Relaxed surfaces of Tl2Be15Ge15P32 (P-4)

Miller indices refer to the conventional cell with roughly a = 10.5 Å, c = 10.5 Å. A slab's termination, or an adsorbate's site, needn't be the most stable one. Unless it was free, the lattice is the bulk crystal's, which may come from another functional.

A (112) slab (45 Be, 45 Ge, 96 P and 6 Tl atoms), relaxed in r2SCAN with the first 64 atoms held:
192
Lattice="14.8131 0 0 0 18.1588 0 0 0 26.3327" pbc="T T F"
P 3.782 8.414 11.484
P 11.205 8.422 11.484
P 7.5 17.479 11.519
P 0.103 17.679 11.508
Tl 0 6.075 11.568
Ge 3.791 6.069 11.578
Be 7.407 6.075 11.568
Ge 11.022 6.086 11.566
P 14.718 8.588 11.625
Be 3.729 15.149 11.55
Be 11.084 15.139 11.557
Tl 0 15.154 11.568
Ge 7.407 15.154 11.568
P 3.587 17.353 11.592
P 11.046 17.35 11.602
P 7.32 8.242 11.659
Ge 5.523 0.036 12.558
Be 9.295 0.04 12.563
Be 1.842 0.07 12.64
Ge 12.983 0.055 12.627
P 5.449 2.376 12.617
P 12.85 2.386 12.604
Be 5.518 9.081 12.622
Ge 9.29 9.082 12.646
P 9.178 11.435 12.615
P 1.78 11.481 12.59
P 1.957 2.247 12.708
P 9.369 2.231 12.714
Ge 1.908 9.165 12.67
Be 12.905 9.166 12.661
P 5.627 11.292 12.724
P 13.041 11.331 12.689
P 7.493 5.443 13.643
Be 3.703 3.055 13.711
Ge 7.417 3.123 13.656
Be 11.11 3.053 13.709
P 11.031 5.221 13.748
Be 0.006 12.123 13.74
Ge 3.703 12.138 13.717
Ge 11.11 12.129 13.704
Be 7.401 12.165 13.71
P 7.313 14.338 13.745
P 11.226 14.449 13.651
P 3.767 14.46 13.652
Ge 14.803 2.98 13.757
P 3.608 5.219 13.755
P 14.71 14.262 13.931
P 0.095 5.297 13.958
P 5.312 8.38 14.642
P 9.424 17.402 14.574
P 12.888 8.435 14.734
P 5.39 17.247 14.684
P 1.716 17.495 14.719
Be 1.908 6.084 14.846
Ge 5.524 6.097 14.762
Be 9.295 6.075 14.754
Ge 12.906 6.092 14.849
P 9.501 8.213 14.761
P 1.925 8.282 14.843
Ge 1.83 15.141 14.805
Be 5.518 15.086 14.77
Ge 9.29 15.082 14.764
Be 12.971 15.148 14.824
P 13.097 17.354 14.819
P 14.42 14.571 6.908
P 3.707 5.376 7.041
P 10.974 5.417 7.019
P 7.491 5.906 6.958
Tl 5.704 11.101 7.03
P 10.782 14.612 7.039
P 0.022 5.543 7.074
Ge 2.928 12.085 7.436
P 6.703 15.576 7.361
Tl 7.425 3.54 7.575
Ge 0.85 3.57 7.668
Ge 11.761 12.72 7.748
Be 3.189 3.534 7.785
Be 14.097 12.736 7.782
Ge 1.332 15.543 7.924
Be 11.151 3.705 8
Be 1.944 6.087 8.142
P 5.898 17.49 8.109
P 1.719 17.744 8.134
Ge 5.51 6.136 8.241
Ge 12.852 6.146 8.188
P 12.873 8.479 8.179
Be 12.734 15.237 8.157
P 9.202 17.658 8.236
Be 9.285 6.101 8.278
P 5.505 8.476 8.333
P 3.196 14.307 8.332
Ge 8.988 15.366 8.382
P 13.065 17.32 8.546
P 1.958 8.195 8.561
Be 5.198 15.041 8.647
P 9.381 8.188 8.703
Ge 14.787 9.117 9.295
Be 11.17 9.157 9.33
Ge 3.751 17.975 9.29
Be 7.5 0.004 9.437
Be 0.003 0.154 9.385
P 3.854 2.237 9.371
P 14.713 2.353 9.444
Be 3.713 9.06 9.405
P 7.446 11.416 9.376
P 0.043 11.498 9.365
Ge 11.11 18.113 9.378
P 11.189 2.308 9.506
Ge 7.414 9.079 9.498
P 3.589 11.198 9.524
P 10.938 11.338 9.462
P 7.314 2.13 9.644
P 2.032 5.295 10.265
P 12.718 14.436 10.303
P 12.791 5.193 10.369
P 9.109 5.415 10.425
P 2.238 14.191 10.354
Ge 1.904 2.945 10.516
Be 5.55 3.069 10.525
Be 12.963 3.06 10.531
P 5.695 5.274 10.499
Be 1.864 12.078 10.506
Ge 5.536 12.062 10.548
Ge 12.87 12.121 10.526
Be 9.224 12.171 10.51
P 9.287 14.364 10.519
Ge 9.241 3.076 10.567
P 5.473 14.403 10.603
P 3.802 2.403 15.718
P 11.224 2.407 15.713
P 0.108 11.452 15.724
P 7.526 11.642 15.72
Ge 3.612 0.078 15.775
Ge 11.198 0.074 15.776
Be 3.669 9.146 15.833
Tl 7.4 9.124 15.844
Be 11.139 9.147 15.826
Ge 14.812 9.134 15.778
Be 0.003 0.043 15.863
Tl 7.413 0.023 15.907
P 14.742 2.216 15.996
P 7.33 2.564 15.987
P 3.637 11.338 15.957
P 11.027 11.339 15.954
Ge 1.939 3.082 16.941
Be 12.9 3.094 16.901
Be 5.432 3.178 16.931
P 1.928 5.417 16.931
P 9.338 5.479 16.877
Ge 13.045 12.135 16.927
Be 1.795 12.165 16.893
Ge 5.658 12.175 16.93
Be 9.194 12.22 16.91
P 5.587 14.515 16.901
P 13.014 14.478 16.92
Ge 9.406 3.163 16.964
P 5.553 5.349 16.988
P 12.945 5.289 17.039
P 1.88 14.366 17.023
P 9.291 14.411 16.999
Be 0.036 6.115 17.482
Be 3.735 15.214 17.511
Be 11.165 15.225 17.492
Be 7.452 6.125 17.554
P 14.736 8.181 17.975
P 3.816 8.501 17.966
P 11.203 8.498 17.956
P 3.617 17.288 17.981
P 11.04 17.298 17.974
P 0.105 17.542 17.993
Ge 3.743 6.069 18.439
Ge 11.1 6.077 18.444
P 7.315 8.037 18.396
Ge 0.02 15.074 18.439
P 7.497 17.495 18.448
Ge 12.919 0.375 18.534
Ge 1.794 9.433 18.518
Be 13.071 9.384 18.534
Ge 7.412 14.956 18.458
Be 1.958 0.32 18.553
Be 9.404 0.339 18.637
Ge 5.452 0.384 18.625
Be 5.702 9.367 18.617
Ge 9.144 9.378 18.559
P 12.218 2.448 19.023
P 4.751 2.475 19.048
P 1.076 11.496 19.006
P 8.5 11.491 18.967
P 2.526 2.283 19.088
P 9.985 2.316 19.104
P 13.657 11.337 19.073
P 6.273 11.356 19.061
